Relaxed structures from a DFT study of Al on Si's site next to Si on N's site in Si3N4 (P63/m)

They can include metastable forms, forms that only their symmetry keeps from distorting, and reference structures, such as a clean host or a free molecule. Many lattices were held, and may come from another functional. Learned potentials proposed many of the starting structures, and made any amorphous part.

A supercell with the defect (1 Al, 47 N and 36 Si atoms, charge +4), relaxed in r2SCAN:
84
Lattice="3.8027 -6.5865 -5.8122 3.8027 6.5865 -5.8122 7.6055 0 5.8122" pbc="T T T"
N 9.982 -0.209 -9.46
N 6.206 -1.984 -9.41
N 6.574 2.124 -9.435
N 8.614 -2.145 -7.993
Si 5.376 -1.51 -7.963
Si 10.037 -1.143 -7.993
N 5.217 0.199 -7.956
Si 7.407 2.679 -8.009
Si 7.885 -2.767 -6.597
N 6.609 2.214 -6.565
N 6.241 -2.019 -6.451
N 9.987 -0.191 -6.54
Si 5.2 1.207 -6.538
Si 9.802 1.53 -6.535
N 5.278 -4.481 -5.09
Si 3.487 -4.06 -5.087
Si 5.192 -2.575 -5.088
N 8.497 -1.972 -5.086
Si 12.999 -1.534 -5.073
Si 10.094 -1.101 -5.078
Al 6.898 -0.746 -5.089
N 12.784 0.185 -5.079
N 5.403 0.288 -5.085
N 8.933 1.911 -5.082
Si 7.386 2.709 -5.087
N 4.816 4.43 -5.083
N 7.613 4.408 -5.121
Si 6.226 5.421 -5.093
N 11.393 -2.201 -5.045
N 7.65 -4.432 -3.656
N 6.243 -2.019 -3.722
Si 6.069 -5.105 -3.59
N 10.385 -4.378 -3.622
Si 7.882 -2.767 -3.586
N 9.995 -0.205 -3.605
Si 12.751 1.113 -3.619
Si 5.208 1.212 -3.635
Si 9.799 1.528 -3.62
N 3.815 2.219 -3.625
N 6.597 2.23 -3.619
N 11.398 2.175 -3.635
Si 4.008 3.941 -3.643
N 10.022 4.59 -3.639
N 3.803 -2.187 -2.328
N 5.2 -4.589 -2.198
Si 11.196 -3.918 -2.167
N 8.62 -2.176 -2.172
Si 5.379 -1.503 -2.211
Si 2.399 -1.173 -2.196
Si 10.025 -1.155 -2.158
N 5.262 0.209 -2.212
N 8.973 1.999 -2.179
Si 7.397 2.713 -2.172
N 7.602 4.416 -2.166
Si 9.2 5.053 -2.176
N 11.402 -2.199 -2.041
N 6.21 -1.989 -0.765
Si 2.267 1.475 -0.774
Si 8.945 -5.477 -0.731
N 10.371 -4.461 -0.736
N 7.595 -4.402 -0.726
Si 7.776 -2.704 -0.746
N 2.389 -0.221 -0.74
N 9.949 -0.159 -0.734
Si 5.251 1.118 -0.732
Si 9.827 1.604 -0.743
N 3.847 2.149 -0.72
N 6.573 2.225 -0.718
N 11.419 2.213 -0.717
Si 11.617 3.933 -0.717
N 10.02 4.595 -0.713
N 8.591 -2.185 0.727
Si 5.401 -1.532 0.716
Si 9.539 -0.823 0.731
N 5.276 0.19 0.718
N 8.974 1.958 0.731
Si 7.396 2.675 0.733
Si 7.782 -2.71 2.215
N 9.95 -0.156 2.196
Si 5.24 1.11 2.177
Si 9.832 1.602 2.193
N 8.619 -2.186 3.629
N 5.22 0.188 3.628
N 9 2.013 3.655

A supercell with the defect (1 Al, 47 N and 36 Si atoms, charge +4), relaxed in HSE06:
84
Lattice="3.8027 -6.5865 -5.8122 3.8027 6.5865 -5.8122 7.6055 0 5.8122" pbc="T T T"
N 9.984 -0.209 -9.46
N 6.205 -1.985 -9.41
N 6.573 2.125 -9.437
N 8.615 -2.145 -7.991
Si 5.375 -1.513 -7.963
Si 10.038 -1.142 -7.993
N 5.217 0.198 -7.954
Si 7.407 2.68 -8.011
Si 7.886 -2.769 -6.596
N 6.61 2.215 -6.567
N 6.24 -2.025 -6.451
N 9.989 -0.189 -6.541
Si 5.202 1.208 -6.538
Si 9.802 1.532 -6.535
N 5.278 -4.485 -5.09
Si 3.487 -4.061 -5.088
Si 5.202 -2.592 -5.088
N 8.493 -1.966 -5.085
Si 12.998 -1.536 -5.073
Si 10.095 -1.097 -5.079
Al 6.893 -0.75 -5.09
N 12.784 0.184 -5.077
N 5.411 0.293 -5.085
N 8.934 1.913 -5.081
Si 7.386 2.709 -5.088
N 4.817 4.43 -5.082
N 7.613 4.407 -5.123
Si 6.228 5.421 -5.093
N 11.392 -2.202 -5.044
N 7.651 -4.432 -3.657
N 6.242 -2.024 -3.723
Si 6.071 -5.106 -3.589
N 10.384 -4.378 -3.623
Si 7.883 -2.767 -3.586
N 9.995 -0.203 -3.606
Si 12.751 1.112 -3.618
Si 5.211 1.214 -3.634
Si 9.799 1.53 -3.62
N 3.816 2.219 -3.624
N 6.599 2.231 -3.619
N 11.399 2.176 -3.635
Si 4.009 3.94 -3.641
N 10.022 4.59 -3.639
N 3.802 -2.187 -2.335
N 5.201 -4.589 -2.198
Si 11.194 -3.916 -2.167
N 8.62 -2.175 -2.171
Si 5.377 -1.504 -2.213
Si 2.399 -1.173 -2.198
Si 10.026 -1.153 -2.158
N 5.263 0.208 -2.212
N 8.974 2.002 -2.178
Si 7.398 2.715 -2.172
N 7.602 4.416 -2.164
Si 9.2 5.052 -2.176
N 11.401 -2.199 -2.037
N 6.21 -1.989 -0.767
Si 2.269 1.474 -0.775
Si 8.944 -5.478 -0.73
N 10.368 -4.459 -0.736
N 7.596 -4.4 -0.726
Si 7.776 -2.703 -0.746
N 2.39 -0.222 -0.741
N 9.948 -0.156 -0.734
Si 5.251 1.117 -0.732
Si 9.827 1.607 -0.743
N 3.848 2.148 -0.719
N 6.573 2.225 -0.718
N 11.421 2.213 -0.715
Si 11.618 3.933 -0.716
N 10.02 4.594 -0.714
N 8.588 -2.178 0.728
Si 5.401 -1.533 0.715
Si 9.532 -0.814 0.731
N 5.275 0.189 0.719
N 8.974 1.956 0.732
Si 7.395 2.675 0.733
Si 7.782 -2.709 2.215
N 9.948 -0.153 2.195
Si 5.24 1.109 2.178
Si 9.831 1.605 2.195
N 8.618 -2.185 3.629
N 5.219 0.187 3.629
N 8.999 2.014 3.657

A supercell with the defect (1 Al, 47 N and 36 Si atoms, charge +4), relaxed in PBEsol:
84
Lattice="3.8027 -6.5865 -5.8122 3.8027 6.5865 -5.8122 7.6055 0 5.8122" pbc="T T T"
N 9.977 -0.191 -9.464
N 6.216 -2.001 -9.413
N 6.554 2.129 -9.436
N 8.627 -2.146 -7.996
Si 5.393 -1.526 -7.964
Si 10.043 -1.13 -8
Si 7.385 2.676 -8.006
Si 7.897 -2.765 -6.592
N 6.589 2.188 -6.56
N 6.264 -1.996 -6.452
N 9.991 -0.182 -6.545
Si 5.176 1.177 -6.539
Si 9.794 1.54 -6.539
N 5.248 -4.437 -5.091
Si 3.468 -4.022 -5.087
Si 5.165 -2.47 -5.087
N 8.518 -1.967 -5.086
Si 13.006 -1.554 -5.074
Si 10.111 -1.093 -5.082
Al 6.956 -0.697 -5.09
N 5.367 0.23 -5.086
N 12.777 0.166 -5.081
N 8.907 1.892 -5.082
Si 7.361 2.703 -5.087
N 4.833 4.422 -5.084
N 7.612 4.4 -5.125
Si 6.234 5.433 -5.092
N 11.398 -2.21 -5.044
N 7.637 -4.429 -3.659
N 6.265 -1.995 -3.719
Si 6.045 -5.079 -3.601
N 10.354 -4.371 -3.622
Si 7.895 -2.763 -3.59
N 10.004 -0.197 -3.607
N 2.368 -0.149 -3.61
Si 12.739 1.1 -3.624
Si 5.182 1.181 -3.634
Si 9.789 1.535 -3.618
N 3.808 2.212 -3.628
N 6.575 2.203 -3.624
N 11.392 2.173 -3.639
Si 4.024 3.93 -3.643
N 10.035 4.576 -3.641
N 3.808 -2.193 -2.33
N 5.186 -4.577 -2.196
Si 11.175 -3.916 -2.168
N 8.638 -2.173 -2.171
Si 5.394 -1.519 -2.207
Si 2.414 -1.161 -2.188
Si 10.043 -1.147 -2.16
N 5.242 0.193 -2.203
N 12.812 0.184 -2.152
N 8.953 1.997 -2.178
Si 7.371 2.707 -2.174
N 7.598 4.409 -2.177
Si 9.204 5.033 -2.179
N 11.411 -2.203 -2.026
N 6.226 -2 -0.759
Si 2.242 1.499 -0.764
Si 8.935 -5.491 -0.73
N 10.351 -4.455 -0.735
N 7.593 -4.405 -0.725
Si 7.801 -2.708 -0.744
N 2.386 -0.205 -0.734
N 9.974 -0.152 -0.736
Si 5.223 1.108 -0.729
Si 9.813 1.61 -0.741
N 3.831 2.152 -0.715
N 6.541 2.229 -0.718
N 11.413 2.207 -0.716
Si 11.633 3.924 -0.718
N 10.027 4.576 -0.716
N 8.628 -2.2 0.729
Si 5.408 -1.547 0.716
Si 9.6 -0.843 0.733
N 5.261 0.176 0.721
N 8.953 1.949 0.731
Si 7.374 2.669 0.733
Si 7.804 -2.715 2.214
Si 5.217 1.1 2.178
Si 9.818 1.609 2.193
N 8.638 -2.19 3.631
N 5.213 0.172 3.628
N 8.98 2.017 3.652

A supercell with the defect (1 Al, 47 N and 36 Si atoms, charge +4), relaxed in RPBE:
84
Lattice="3.8027 -6.5865 -5.8122 3.8027 6.5865 -5.8122 7.6055 0 5.8122" pbc="T T T"
N 9.972 -0.191 -9.465
N 6.216 -1.995 -9.414
N 6.56 2.13 -9.437
N 8.621 -2.142 -7.995
Si 5.392 -1.52 -7.966
Si 10.04 -1.132 -8.001
N 5.211 0.189 -7.965
Si 7.387 2.674 -8.006
Si 7.892 -2.763 -6.591
N 6.591 2.185 -6.559
N 6.261 -1.989 -6.454
N 9.991 -0.185 -6.545
Si 5.175 1.178 -6.539
Si 9.796 1.536 -6.539
N 5.248 -4.439 -5.091
Si 3.474 -4.015 -5.086
Si 5.158 -2.455 -5.087
N 8.518 -1.966 -5.086
Si 13.007 -1.549 -5.075
Si 10.112 -1.095 -5.082
Al 6.96 -0.688 -5.09
N 5.355 0.223 -5.086
N 12.784 0.17 -5.081
N 8.906 1.883 -5.082
Si 7.364 2.702 -5.088
N 4.828 4.426 -5.084
N 7.611 4.401 -5.126
Si 6.23 5.433 -5.093
N 11.399 -2.211 -5.044
N 7.638 -4.428 -3.658
N 6.262 -1.989 -3.716
Si 6.044 -5.079 -3.601
N 10.359 -4.371 -3.622
Si 7.89 -2.761 -3.59
N 2.371 -0.153 -3.611
N 10.005 -0.201 -3.606
Si 12.744 1.105 -3.626
Si 5.181 1.181 -3.634
Si 9.79 1.53 -3.618
N 3.807 2.213 -3.628
N 6.577 2.199 -3.626
N 11.393 2.173 -3.639
Si 4.021 3.933 -3.642
N 10.035 4.581 -3.642
N 3.807 -2.193 -2.33
N 5.185 -4.582 -2.194
Si 11.179 -3.917 -2.167
N 8.633 -2.169 -2.171
Si 5.393 -1.516 -2.205
Si 2.411 -1.162 -2.188
Si 10.042 -1.15 -2.16
N 5.246 0.196 -2.203
N 8.952 1.988 -2.178
Si 7.373 2.704 -2.175
N 7.598 4.409 -2.18
Si 9.204 5.037 -2.179
N 11.412 -2.203 -2.023
N 6.226 -1.996 -0.757
Si 2.241 1.498 -0.764
Si 8.941 -5.487 -0.73
N 10.357 -4.454 -0.733
N 7.594 -4.404 -0.724
Si 7.798 -2.707 -0.745
N 2.381 -0.206 -0.734
N 9.978 -0.156 -0.735
Si 5.227 1.111 -0.728
Si 9.813 1.606 -0.742
N 3.831 2.153 -0.715
N 6.546 2.228 -0.719
N 11.412 2.208 -0.717
Si 11.629 3.927 -0.718
N 10.026 4.581 -0.717
N 8.628 -2.201 0.729
Si 5.408 -1.543 0.717
Si 9.595 -0.842 0.733
N 5.268 0.18 0.721
N 8.952 1.94 0.73
Si 7.377 2.667 0.732
Si 7.802 -2.713 2.213
Si 5.221 1.103 2.179
Si 9.818 1.604 2.193
N 8.633 -2.185 3.631
N 5.221 0.176 3.629
N 8.98 2.01 3.65
